Hexagonal Sr2Ag8ZnHg from first principles

This crystal was built from SrAg4Zn (P-6m2; itself a constructed crystal) by replacing 50% of the Zn by Hg in an ordered pattern.

Structure relaxed by r2SCAN in our DFT code. Relaxed separately: the hybrid HSE06 (our DFT code), PBEsol (our DFT code) and the machine-learned potential PET-OMat-S.

Computing times, on virtual CPUs of a shared Intel Xeon server
Method | k-points | One run
r2SCAN (our DFT code) | 7×7×4 | 2.4 min on 1 CPU
PBEsol (our DFT code) | 7×7×4 | 96 s on 1 CPU
rMS-RPBEl (VASP) | 7×7×4 | not given
r2SCAN (our DFT code, second run) | 7×7×4 | 87 s on 1 CPU
HSE06 (our DFT code) | 7×7×4 | 3.1 min on 12 CPUs
PET-OMat-S | n/a | under 1 s on 1 CPU
One run is the wall time to compute the 12-atom cell from scratch, at fixed geometry with those k-points, plus any analysis of its bands, orbitals and charges, which differs between methods.

HSE06 tends to make a metal's bands too wide and its moments too large, so a GGA is often nearer to measurement. The density of states is a broadened average over interpolated bands, and can be 20% or more from the value at the Fermi level itself.

data_Sr2Ag8ZnHg
_symmetry_space_group_name_H-M 'P-6m2'
_symmetry_Int_Tables_number 187
_cell_length_a 5.766
_cell_length_b 5.766
_cell_length_c 9.051
_cell_angle_alpha 90
_cell_angle_beta 90
_cell_angle_gamma 120
loop_
_atom_site_label
_atom_site_fract_x
_atom_site_fract_y
_atom_site_fract_z
Hg1 0.6667 0.3333 0
Zn1 0.6667 0.3333 0.5
Sr1 0 0 0
Sr2 0 0 0.5
Ag1 0.3333 0.6667 0
Ag2 0.3333 0.6667 0.5
Ag3 0.5005 0.0009 0.2575

At 0 K, r2SCAN finds no imaginary vibration at the zone centre.

Property | Method and value
Formation energy (eV/atom) | r2SCAN gives −0.196, HSE06 gives −0.196, PBEsol gives −0.201, PET-OMat-S gives −0.204
Volume per atom (Å³) | r2SCAN gives 21.72, HSE06 gives 22.39, PBEsol gives 20.97, PET-OMat-S gives 22.65
Bulk modulus (GPa) | HSE06 gives 58, PBEsol gives 75, PET-OMat-S gives 56
Density of states within 0.4 eV of E_F (states/eV per atom) | r2SCAN gives 0.36, HSE06 gives 0.32, PBEsol gives 0.38
Shear modulus (GPa) | HSE06 gives 24, PBEsol gives 28, PET-OMat-S gives 19
Debye temperature from elasticity (K) | HSE06 gives 203, PBEsol gives 220, PET-OMat-S gives 182

It has no band gap in r2SCAN. It has none in HSE06 either.